Relaxed structures: P-3m1 HfS2(0001) on P42/mnm SnO2(100)

8 cells of HfS2(0001) on 6 of SnO2(100), with [1-100] along [001]; the film is strained by +1.9% and −1.8% in the plane and +0.2% along its normal. The learned potential PET-MAD placed the film on the substrate, for up to three pairs of terminations. DFT then relaxed up to 6 Å on each side of the interface, with the rest of the substrate held and the rest of the film rigid, and the same atoms of each slab alone.

The interface (32 Hf, 96 O, 64 S and 48 Sn atoms), relaxed in r2SCAN+rVV10:
240
Lattice="6.4097 0 0 0 14.2559 0 0 0 56" pbc="T T F"
O 3.204 1.725 7.088
O 6.409 1.725 7.088
O 3.204 6.477 7.088
O 6.409 6.477 7.088
O 3.204 11.229 7.088
O 6.409 11.229 7.088
Sn 1.601 2.321 8.122
Sn 4.806 2.321 8.122
Sn 1.601 7.073 8.122
Sn 4.806 7.073 8.122
Sn 1.601 11.825 8.122
Sn 4.806 11.825 8.122
O 0 3.425 8.981
O 3.205 3.425 8.981
O 0 8.177 8.981
O 3.205 8.177 8.981
O 0 12.929 8.981
O 3.205 12.929 8.981
O 1.601 0.973 9.639
O 4.806 0.973 9.639
O 1.601 5.725 9.639
O 4.806 5.725 9.639
O 1.601 10.477 9.639
O 4.806 10.477 9.639
Sn 3.203 0.005 10.524
Sn 6.408 0.005 10.524
Sn 3.203 4.757 10.524
Sn 6.408 4.757 10.524
Sn 3.203 9.509 10.524
Sn 6.408 9.509 10.524
O 1.601 3.822 11.432
O 4.806 3.822 11.432
O 1.601 8.574 11.432
O 4.806 8.574 11.432
O 1.601 13.326 11.432
O 4.806 13.326 11.432
O 0 1.451 11.983
O 3.205 1.451 11.983
O 0 6.203 11.983
O 3.205 6.203 11.983
O 0 10.955 11.983
O 3.205 10.955 11.983
Sn 1.602 2.376 12.896
Sn 4.807 2.376 12.896
Sn 1.602 7.128 12.896
Sn 4.807 7.128 12.896
Sn 1.602 11.88 12.896
Sn 4.807 11.88 12.896
O 0 3.299 13.819
O 3.205 3.299 13.819
O 0 8.052 13.819
O 3.205 8.052 13.819
O 0 12.803 13.819
O 3.205 12.803 13.819
O 1.602 0.923 14.348
O 4.807 0.923 14.348
O 1.602 5.676 14.348
O 4.807 5.676 14.348
O 1.602 10.427 14.348
O 4.807 10.427 14.348
Sn 0 0 15.272
Sn 3.205 0 15.272
Sn 0 4.752 15.272
Sn 3.205 4.752 15.272
Sn 0 9.504 15.272
Sn 3.205 9.504 15.272
O 1.602 3.828 16.195
O 4.807 3.828 16.195
O 1.602 8.58 16.195
O 4.807 8.58 16.195
O 1.602 13.332 16.195
O 4.807 13.332 16.195
O 0 1.452 16.724
O 3.205 1.452 16.724
O 0 6.204 16.724
O 3.205 6.204 16.724
O 0 10.956 16.724
O 3.205 10.956 16.724
Sn 1.602 2.376 17.648
Sn 4.807 2.376 17.648
Sn 1.602 7.128 17.648
Sn 4.807 7.128 17.648
Sn 1.602 11.88 17.648
Sn 4.807 11.88 17.648
O 0 3.299 18.571
O 3.205 3.299 18.571
O 0 8.052 18.571
O 3.205 8.052 18.571
O 0 12.803 18.571
O 3.205 12.803 18.571
O 1.602 0.923 19.1
O 4.807 0.923 19.1
O 1.602 5.676 19.1
O 4.807 5.676 19.1
O 1.602 10.427 19.1
O 4.807 10.427 19.1
Sn 0 0 20.024
Sn 3.205 0 20.024
Sn 0 4.752 20.024
Sn 3.205 4.752 20.024
Sn 0 9.504 20.024
Sn 3.205 9.504 20.024
O 1.603 3.821 20.932
O 4.807 3.821 20.932
O 1.602 8.573 20.932
O 4.808 8.573 20.932
O 1.603 13.325 20.932
O 4.807 13.325 20.932
O 0 1.437 21.493
O 3.205 1.438 21.493
O 0 6.189 21.494
O 3.205 6.19 21.493
O 0 10.942 21.493
O 3.205 10.94 21.494
Sn 1.602 2.381 22.394
Sn 4.808 2.381 22.394
Sn 1.602 7.133 22.394
Sn 4.808 7.133 22.394
Sn 1.603 11.885 22.394
Sn 4.807 11.885 22.394
O 0 3.361 23.265
O 3.205 3.358 23.271
O 0 8.112 23.271
O 3.205 8.113 23.265
O 0 12.863 23.268
O 3.205 12.865 23.269
O 1.601 1.063 23.951
O 4.809 1.064 23.951
O 1.605 5.816 23.952
O 4.806 5.814 23.95
O 1.602 10.567 23.951
O 4.807 10.567 23.951
Sn 0.001 4.697 24.784
Sn 3.205 4.691 24.791
Sn 0 9.446 24.794
Sn 3.205 9.446 24.783
Sn 0 14.195 24.786
Sn 3.205 14.202 24.79
O 1.599 4.048 25.795
O 4.813 4.052 25.797
O 1.606 8.802 25.797
O 4.804 8.8 25.795
O 1.605 13.556 25.797
O 4.806 13.555 25.797
S 3.179 1.241 28.334
S 6.383 6.578 28.332
S 3.182 11.92 28.344
S 6.395 3.008 28.364
S 3.189 4.817 28.376
S 3.196 8.358 28.383
S 6.388 10.163 28.35
S 6.401 13.715 28.391
Hf 1.062 1.24 29.814
Hf 4.275 3.021 29.783
Hf 1.062 4.799 29.788
Hf 4.27 6.588 29.816
Hf 1.069 8.364 29.771
Hf 4.266 10.147 29.802
Hf 1.069 11.933 29.804
Hf 4.271 13.708 29.777
S 5.341 1.237 31.23
S 2.16 3.023 31.231
S 5.361 4.798 31.234
S 2.137 6.585 31.23
S 5.373 8.37 31.232
S 2.145 10.143 31.23
S 5.351 11.931 31.231
S 2.166 13.712 31.236
S 3.249 1.239 34.235
S 0.044 3.021 34.235
S 3.249 4.803 34.235
S 0.044 6.585 34.235
S 3.249 8.367 34.235
S 0.044 10.149 34.235
S 3.249 11.931 34.235
S 0.044 13.712 34.235
Hf 1.131 1.239 35.67
Hf 4.336 3.021 35.67
Hf 1.131 4.803 35.67
Hf 4.336 6.585 35.67
Hf 1.131 8.367 35.67
Hf 4.336 10.149 35.67
Hf 1.131 11.931 35.67
Hf 4.336 13.713 35.67
S 5.416 1.24 37.105
S 2.212 3.022 37.105
S 5.416 4.804 37.105
S 2.212 6.586 37.105
S 5.416 8.368 37.105
S 2.212 10.15 37.105
S 5.416 11.932 37.105
S 2.212 13.714 37.105
S 3.249 1.239 40.135
S 0.044 3.021 40.135
S 3.249 4.803 40.135
S 0.044 6.585 40.135
S 3.249 8.367 40.135
S 0.044 10.149 40.135
S 3.249 11.931 40.135
S 0.044 13.712 40.135
Hf 1.131 1.239 41.57
Hf 4.336 3.021 41.57
Hf 1.131 4.803 41.57
Hf 4.336 6.585 41.57
Hf 1.131 8.367 41.57
Hf 4.336 10.149 41.57
Hf 1.131 11.931 41.57
Hf 4.336 13.713 41.57
S 5.416 1.24 43.005
S 2.212 3.022 43.005
S 5.416 4.804 43.005
S 2.212 6.586 43.005
S 5.416 8.368 43.005
S 2.212 10.15 43.005
S 5.416 11.932 43.005
S 2.212 13.714 43.005
S 3.293 1.236 46.016
S 0.088 3.018 46.016
S 3.293 4.8 46.016
S 0.088 6.582 46.016
S 3.293 8.364 46.016
S 0.088 10.146 46.016
S 3.293 11.928 46.016
S 0.088 13.71 46.016
Hf 1.177 1.231 47.45
Hf 4.381 3.013 47.45
Hf 1.177 4.795 47.45
Hf 4.381 6.577 47.45
Hf 1.177 8.359 47.45
Hf 4.381 10.141 47.45
Hf 1.177 11.923 47.45
Hf 4.381 13.705 47.45
S 5.47 1.237 48.884
S 2.265 3.019 48.884
S 5.47 4.801 48.884
S 2.265 6.583 48.884
S 5.47 8.365 48.884
S 2.265 10.147 48.884
S 5.47 11.929 48.884
S 2.265 13.711 48.884

The strained slab of P-3m1 HfS2(0001) alone (32 Hf and 64 S atoms), relaxed in r2SCAN+rVV10:
96
Lattice="6.4097 0 0 0 14.2559 0 0 0 33.6" pbc="T T F"
S 3.178 1.242 6.544
S 6.384 3.025 6.543
S 3.178 4.808 6.543
S 6.383 6.59 6.544
S 3.178 8.371 6.544
S 6.383 10.154 6.545
S 3.179 11.935 6.546
S 6.384 13.717 6.546
Hf 1.064 1.241 7.979
Hf 4.269 3.024 7.976
Hf 1.062 4.805 7.978
Hf 4.268 6.587 7.979
Hf 1.063 8.369 7.978
Hf 4.268 10.151 7.979
Hf 1.062 11.933 7.98
Hf 4.267 13.715 7.981
S 5.354 1.245 9.411
S 2.15 3.027 9.41
S 5.354 4.808 9.411
S 2.15 6.59 9.411
S 5.354 8.371 9.411
S 2.149 10.153 9.412
S 5.355 11.935 9.413
S 2.149 13.718 9.413
S 3.249 1.237 12.408
S 0.044 3.019 12.408
S 3.249 4.801 12.408
S 0.044 6.583 12.408
S 3.249 8.365 12.408
S 0.044 10.147 12.408
S 3.249 11.929 12.408
S 0.044 13.711 12.408
Hf 1.131 1.237 13.843
Hf 4.336 3.019 13.843
Hf 1.131 4.801 13.843
Hf 4.336 6.583 13.843
Hf 1.131 8.365 13.843
Hf 4.336 10.147 13.843
Hf 1.131 11.929 13.843
Hf 4.336 13.711 13.843
S 5.416 1.238 15.278
S 2.211 3.02 15.278
S 5.416 4.802 15.278
S 2.211 6.584 15.278
S 5.416 8.366 15.278
S 2.211 10.148 15.278
S 5.416 11.93 15.278
S 2.211 13.712 15.278
S 3.249 1.237 18.308
S 0.044 3.019 18.308
S 3.249 4.801 18.308
S 0.044 6.583 18.308
S 3.249 8.365 18.308
S 0.044 10.147 18.308
S 3.249 11.929 18.308
S 0.044 13.711 18.308
Hf 1.131 1.237 19.742
Hf 4.336 3.019 19.742
Hf 1.131 4.801 19.742
Hf 4.336 6.583 19.742
Hf 1.131 8.365 19.742
Hf 4.336 10.147 19.742
Hf 1.131 11.929 19.742
Hf 4.336 13.711 19.742
S 5.416 1.238 21.178
S 2.211 3.02 21.178
S 5.416 4.802 21.178
S 2.211 6.584 21.178
S 5.416 8.366 21.178
S 2.211 10.148 21.178
S 5.416 11.93 21.178
S 2.211 13.712 21.178
S 3.293 1.234 24.189
S 0.088 3.016 24.189
S 3.293 4.798 24.189
S 0.088 6.58 24.189
S 3.293 8.362 24.189
S 0.088 10.144 24.189
S 3.293 11.926 24.189
S 0.088 13.708 24.189
Hf 1.176 1.229 25.622
Hf 4.381 3.011 25.622
Hf 1.176 4.793 25.622
Hf 4.381 6.575 25.622
Hf 1.176 8.357 25.622
Hf 4.381 10.139 25.622
Hf 1.176 11.921 25.622
Hf 4.381 13.703 25.622
S 5.47 1.235 27.057
S 2.265 3.017 27.057
S 5.47 4.799 27.057
S 2.265 6.581 27.057
S 5.47 8.363 27.057
S 2.265 10.145 27.057
S 5.47 11.927 27.057
S 2.265 13.709 27.057
